Relaxed structures: P42/nmc ZrO2(100) on I4/mmm KAgO(110)

4 cells of ZrO2(100) on 2 of KAgO(110), with [010] along [1-1-1]; the film is strained by +3.4% and −3.4% in the plane and −0.5% along its normal. The learned potential PET-MAD placed the film on the substrate, for up to three pairs of terminations. DFT then relaxed up to 6 Å on each side of the interface, with the rest of the substrate held and the rest of the film rigid, and the same atoms of each slab alone.

The interface (24 Ag, 24 K, 112 O and 44 Zr atoms), relaxed in r2SCAN+rVV10:
204
Lattice="-2.7029 6.9104 0 -8.1087 -6.9104 0 0 0 51.2" pbc="T T F"
K -8.106 -4.627 6.536
K -5.402 -2.284 6.539
K -5.403 2.284 6.536
K -2.699 4.626 6.539
O -8.105 -2.05 6.816
O -2.699 -2.05 6.816
Ag -8.108 -0.002 6.809
Ag -2.702 -0.001 6.809
O -8.106 2.049 6.819
O -2.7 2.049 6.819
Ag -8.106 -2.081 8.864
Ag -2.7 -2.081 8.864
Ag -8.107 2.085 8.867
Ag -2.701 2.085 8.867
O -8.109 -2.047 10.912
O -2.703 -2.047 10.912
Ag -8.109 0 10.932
Ag -2.703 0 10.932
O -8.109 2.047 10.912
O -2.703 2.047 10.912
K -8.109 -4.697 11.079
K -5.406 -2.214 11.079
K -5.406 2.214 11.079
K -2.703 4.697 11.079
K -8.109 -2.214 13.562
K -2.703 -2.214 13.562
K -8.109 2.214 13.562
K -2.703 2.214 13.562
O -8.109 -4.864 13.729
O -5.406 -2.047 13.729
Ag -5.406 0 13.708
Ag 0 0 13.708
O -5.406 2.047 13.729
O -2.703 4.864 13.729
Ag -8.109 -4.843 15.776
Ag -5.406 -2.067 15.776
Ag -5.406 2.067 15.776
Ag -2.703 4.843 15.776
O -8.109 -4.864 17.822
O -5.406 -2.047 17.822
Ag -5.406 0 17.843
Ag 0 0 17.843
O -5.406 2.047 17.822
O -2.703 4.864 17.822
K -8.109 -2.214 17.989
K -2.703 -2.214 17.989
K -8.109 2.214 17.989
K -2.703 2.214 17.989
K -8.183 -4.801 20.433
K -2.637 4.811 20.436
K -5.314 -2.283 20.48
K -5.499 2.294 20.476
O -8.003 -2.196 20.636
O -2.659 -1.908 20.703
Ag -8.04 -0.145 20.682
Ag -2.776 0.156 20.692
O -8.153 1.918 20.721
O -2.817 2.209 20.659
Ag -7.649 -2.567 22.631
Ag -2.394 -1.721 22.744
Ag -3.179 2.59 22.653
Ag -8.448 1.702 22.753
Ag -7.664 -0.639 24.449
Ag -3.104 0.628 24.443
K -8.519 -5.039 24.615
O -7.343 -2.736 24.676
O -2.249 -1.238 24.737
O -8.652 1.179 24.739
O -3.455 2.72 24.713
K -2.333 5.146 24.656
K -4.758 -2.14 24.908
K -6.044 1.918 24.925
O -6.294 -0.667 26.576
O -1.605 1.009 26.7
O -5.477 3.785 26.706
O -5.225 -3.862 26.758
O -8.833 -1.144 26.789
O -4.085 0.579 26.765
O -7.57 -4.625 26.882
Zr -7.231 -2.537 26.934
Zr -2.29 -0.94 26.931
Zr -8.682 1.037 26.891
Zr -3.789 2.651 26.901
O -3.193 4.781 26.902
O -3.696 -1.398 28.432
Zr -5.412 -0.053 28.357
O -7.372 1.139 28.434
Zr -6.774 3.401 28.423
Zr -10.123 -1.681 28.524
Zr -0.757 1.678 28.48
O -2.625 2.829 28.513
O -8.491 -3.029 28.576
O -6.061 -2.219 28.598
O -9.819 0.412 28.575
O -5.079 2.107 28.582
O -1.296 -0.509 28.681
O -7.352 -4.648 30.337
O -4.953 -3.902 30.286
O -6.357 -0.335 30.305
O -3.983 0.479 30.312
Zr -8.422 0.912 30.339
O -2.924 4.71 30.313
Zr -7.13 -2.54 30.358
O -8.718 -1.184 30.351
Zr -2.409 -0.84 30.388
O -1.652 1.38 30.36
Zr -3.722 2.598 30.351
O -5.323 3.99 30.358
Zr -8.725 -5.208 32.098
O -8.463 -3.11 32.099
O -6.084 -2.237 32.098
Zr -10.077 -1.753 32.098
O -3.733 -1.383 32.099
O -1.354 -0.51 32.098
Zr -5.347 -0.026 32.098
O -9.814 0.345 32.099
O -7.435 1.218 32.098
O -5.084 2.072 32.099
O -2.705 2.945 32.098
Zr -6.698 3.43 32.098
O -7.341 -4.681 33.887
O -4.989 -3.828 33.887
Zr -7.076 -2.581 33.888
O -8.692 -1.226 33.887
Zr -2.346 -0.854 33.888
O -6.34 -0.373 33.887
O -3.962 0.502 33.887
Zr -8.428 0.874 33.888
O -1.61 1.355 33.887
Zr -3.698 2.601 33.888
O -5.314 3.957 33.887
O -2.962 4.81 33.887
Zr -8.725 -5.208 35.676
O -8.463 -3.11 35.677
O -6.084 -2.237 35.676
Zr -10.077 -1.753 35.676
O -3.733 -1.383 35.677
O -1.354 -0.51 35.676
Zr -5.347 -0.026 35.676
O -9.814 0.345 35.677
O -7.435 1.218 35.676
O -5.084 2.072 35.677
O -2.705 2.945 35.676
Zr -6.698 3.43 35.676
O -7.341 -4.681 37.465
O -4.989 -3.828 37.465
Zr -7.076 -2.581 37.466
O -8.692 -1.226 37.465
Zr -2.346 -0.854 37.466
O -6.34 -0.373 37.465
O -3.962 0.502 37.465
Zr -8.428 0.874 37.466
O -1.61 1.355 37.465
Zr -3.698 2.601 37.466
O -5.314 3.957 37.465
O -2.962 4.81 37.465
Zr -8.725 -5.208 39.254
O -8.463 -3.11 39.255
O -6.084 -2.237 39.253
Zr -10.077 -1.753 39.254
O -3.733 -1.383 39.255
O -1.354 -0.51 39.253
Zr -5.347 -0.026 39.254
O -9.814 0.345 39.255
O -7.435 1.218 39.253
O -5.084 2.072 39.255
O -2.705 2.945 39.253
Zr -6.698 3.43 39.254
Zr -7.143 -2.53 40.947
Zr -2.412 -0.802 40.947
Zr -8.494 0.925 40.947
Zr -3.764 2.653 40.947
O -7.319 -4.63 40.958
O -8.67 -1.175 40.958
O -3.94 0.552 40.958
O -5.292 4.008 40.958
O -4.925 -3.874 41.063
O -6.277 -0.419 41.063
O -1.546 1.309 41.063
O -2.898 4.764 41.063
O -8.556 -3.12 42.835
O -6.133 -2.319 42.81
O -3.826 -1.392 42.835
O -1.403 -0.591 42.81
O -9.908 0.335 42.835
O -7.484 1.137 42.81
O -5.178 2.063 42.835
O -2.754 2.864 42.81
Zr -4.204 -3.541 43.033
Zr -5.556 -0.085 43.033
Zr -0.826 1.642 43.033
Zr -2.177 5.097 43.033
Zr -7.302 -2.637 44.373
Zr -2.572 -0.909 44.373
Zr -8.654 0.818 44.373
Zr -3.924 2.546 44.373
O -7.608 -4.754 44.64
O -5.316 -4.017 44.636
O -8.959 -1.298 44.64
O -6.667 -0.562 44.636
O -4.229 0.429 44.64
O -1.937 1.165 44.636
O -5.58 3.885 44.64
O -3.288 4.621 44.636

The strained slab of P42/nmc ZrO2(100) alone (88 O and 44 Zr atoms), relaxed in r2SCAN+rVV10:
132
Lattice="-2.7029 6.9104 0 -8.1087 -6.9104 0 0 0 32" pbc="T T F"
O -8.96 -1.387 7.048
O -1.813 1.02 7.049
O -7.62 -4.682 7.099
O -5.269 -4.109 7.069
O -6.723 -0.436 7.104
O -4.212 0.488 7.11
O -5.602 3.839 7.055
O -3.361 4.723 7.104
Zr -7.346 -2.651 7.331
Zr -8.537 0.793 7.337
Zr -3.992 2.562 7.316
Zr -2.464 -0.922 7.353
Zr -4.213 -3.534 8.682
Zr -5.518 -0.067 8.702
Zr -0.794 1.627 8.675
Zr -2.16 5.104 8.691
O -6.104 -2.293 8.843
O -9.853 0.323 8.835
O -2.725 2.857 8.812
O -8.535 -3.104 8.934
O -3.784 -1.392 8.869
O -5.165 2.097 8.911
O -1.353 -0.573 8.972
O -7.446 1.165 8.95
O -4.982 -3.824 10.648
O -6.29 -0.449 10.641
O -1.615 1.359 10.649
O -2.881 4.708 10.632
O -7.346 -4.67 10.719
Zr -7.131 -2.554 10.732
O -8.68 -1.179 10.749
O -3.98 0.529 10.71
Zr -3.735 2.633 10.727
Zr -2.441 -0.817 10.755
Zr -8.503 0.902 10.753
O -5.291 3.999 10.757
Zr -8.734 -5.215 12.447
O -8.472 -3.117 12.448
O -6.093 -2.244 12.447
Zr -10.086 -1.76 12.447
O -3.741 -1.389 12.448
O -1.363 -0.516 12.447
Zr -5.356 -0.032 12.447
O -9.823 0.338 12.448
O -7.444 1.211 12.447
O -5.093 2.066 12.448
O -2.714 2.939 12.447
Zr -6.707 3.423 12.447
O -7.35 -4.688 14.236
O -4.998 -3.834 14.236
Zr -7.085 -2.588 14.237
O -8.701 -1.232 14.236
Zr -2.355 -0.86 14.237
O -6.349 -0.379 14.236
O -3.971 0.495 14.236
Zr -8.437 0.867 14.237
O -1.619 1.348 14.236
Zr -3.707 2.595 14.237
O -5.323 3.95 14.236
O -2.97 4.804 14.236
Zr -8.734 -5.215 16.025
O -8.472 -3.117 16.026
O -6.093 -2.244 16.025
Zr -10.086 -1.76 16.025
O -3.741 -1.389 16.026
O -1.363 -0.516 16.025
Zr -5.356 -0.032 16.025
O -9.823 0.338 16.026
O -7.444 1.211 16.025
O -5.093 2.066 16.026
O -2.714 2.939 16.025
Zr -6.707 3.423 16.025
O -7.35 -4.688 17.814
O -4.998 -3.834 17.814
Zr -7.085 -2.588 17.815
O -8.701 -1.232 17.814
Zr -2.355 -0.86 17.815
O -6.349 -0.379 17.814
O -3.971 0.495 17.814
Zr -8.437 0.867 17.815
O -1.619 1.348 17.814
Zr -3.707 2.595 17.815
O -5.323 3.95 17.814
O -2.97 4.804 17.814
Zr -8.734 -5.215 19.603
O -8.472 -3.117 19.604
O -6.093 -2.244 19.603
Zr -10.086 -1.76 19.603
O -3.741 -1.389 19.604
O -1.363 -0.516 19.603
Zr -5.356 -0.032 19.603
O -9.823 0.338 19.604
O -7.444 1.211 19.603
O -5.093 2.066 19.604
O -2.714 2.939 19.603
Zr -6.707 3.423 19.603
O -7.328 -4.637 21.308
Zr -7.151 -2.537 21.297
O -8.679 -1.182 21.308
Zr -2.421 -0.809 21.297
O -3.949 0.546 21.308
Zr -8.503 0.919 21.297
Zr -3.773 2.646 21.297
O -5.301 4.001 21.308
O -4.934 -3.881 21.412
O -6.286 -0.426 21.412
O -1.555 1.302 21.412
O -2.907 4.757 21.412
O -8.565 -3.127 23.184
O -6.142 -2.325 23.16
O -3.835 -1.399 23.184
O -1.412 -0.598 23.16
O -9.917 0.329 23.184
O -7.493 1.13 23.16
O -5.187 2.056 23.184
O -2.763 2.858 23.16
Zr -4.213 -3.547 23.382
Zr -5.565 -0.092 23.382
Zr -0.834 1.636 23.382
Zr -2.186 5.091 23.382
Zr -7.311 -2.643 24.722
Zr -2.581 -0.916 24.722
Zr -8.663 0.812 24.722
Zr -3.932 2.539 24.722
O -7.616 -4.76 24.989
O -5.324 -4.024 24.986
O -8.968 -1.305 24.989
O -6.676 -0.569 24.986
O -4.238 0.423 24.989
O -1.946 1.159 24.986
O -5.589 3.878 24.989
O -3.297 4.614 24.986
